Relaxed structures: GaAs0.375Sb0.625/Al0.375Ga0.625As0.4375Sb0.5625 on GaSb(001)

Each layer is strained to the substrate's lattice, and an alloy is one quasirandom cell.

A superlattice of the two layers (Al9As20Ga39Sb28), relaxed in r2SCAN:
96
Lattice="8.6394 0 0 0 8.6394 0 0 0 34.563" pbc="T T T"
Ga 4.222 0.019 0.81
Ga 0.095 0.086 0.764
Ga 0.119 4.249 0.801
Ga 4.195 4.308 0.855
As 2.157 0.026 2.211
Sb 6.479 0.027 2.213
Sb 6.479 4.305 2.218
As 2.153 4.301 2.261
Ga 2.17 2.153 3.618
Ga 2.202 6.493 3.554
Ga 6.471 2.165 3.743
Ga 6.405 6.486 3.677
As 0.018 2.159 5.008
As 4.299 2.159 5.006
As 4.284 6.486 4.978
Sb 0.009 6.487 5.08
Ga 4.305 0.003 6.33
Ga 4.302 4.322 6.327
Ga 0.007 4.19 6.449
Ga 0.005 0.136 6.453
Sb 2.192 0.04 7.906
Sb 6.439 0.035 7.922
Sb 2.191 4.284 7.907
Sb 6.439 4.287 7.921
Ga 2.162 6.483 9.349
Ga 6.475 6.483 9.418
Ga 2.27 2.161 9.465
Ga 6.347 2.159 9.517
Sb 0.029 2.158 10.913
As 4.27 2.157 10.918
Sb 0.041 6.483 10.912
Sb 4.278 6.483 10.906
Ga 4.209 0.11 12.339
Ga 4.217 4.21 12.323
Ga 0.12 0.004 12.447
Ga 0.113 4.317 12.435
As 2.206 0.027 13.835
Sb 6.446 0.028 13.788
As 2.209 4.292 13.797
Sb 6.443 4.292 13.782
Ga 2.287 6.453 15.132
Ga 2.184 2.184 15.204
Ga 6.333 6.477 15.235
Ga 6.476 2.163 15.321
Sb 0.01 6.465 16.539
As 0.025 2.188 16.577
As 4.311 2.167 16.602
As 4.296 6.465 16.645
Ga 4.297 0.03 17.94
Al 0.017 0.107 17.925
Ga 8.588 4.24 17.995
Ga 4.37 4.278 17.99
Sb 6.484 0.018 19.434
As 6.493 4.274 19.374
Sb 2.148 0.025 19.487
Sb 2.147 4.292 19.483
Al 6.494 6.328 20.786
Al 6.567 2.284 20.886
Ga 2.072 2.164 21.038
Ga 2.152 6.473 20.963
Sb 4.354 2.187 22.389
As 8.591 2.2 22.385
Sb 4.366 6.434 22.406
Sb 8.596 6.448 22.422
Al 8.516 0.128 23.789
Al 4.457 0.014 23.883
Al 8.63 4.199 23.89
Ga 4.322 4.285 23.952
Sb 2.148 0.025 25.246
As 2.149 4.259 25.242
As 6.488 4.274 25.234
As 6.508 0.049 25.256
Ga 6.499 6.461 26.494
Ga 6.478 2.184 26.649
Ga 2.148 6.344 26.597
Ga 2.173 2.256 26.735
As 4.365 2.198 28.041
As 8.606 2.209 28.023
Sb 8.604 6.44 28.052
Sb 4.362 6.451 28.054
Ga 4.343 0.13 29.427
Al 8.618 0.129 29.374
Ga 4.452 4.198 29.531
Ga 8.521 4.213 29.501
Sb 2.145 0.064 30.897
Sb 2.148 4.267 30.899
Sb 6.5 0.044 30.969
As 6.509 4.248 30.993
Al 6.491 6.362 32.342
Ga 2.169 6.481 32.324
Ga 2.059 2.173 32.486
Al 6.598 2.25 32.498
As 0.036 2.185 33.933
Sb 4.292 2.184 33.889
Sb 0.044 6.467 33.872
Sb 4.293 6.461 33.877
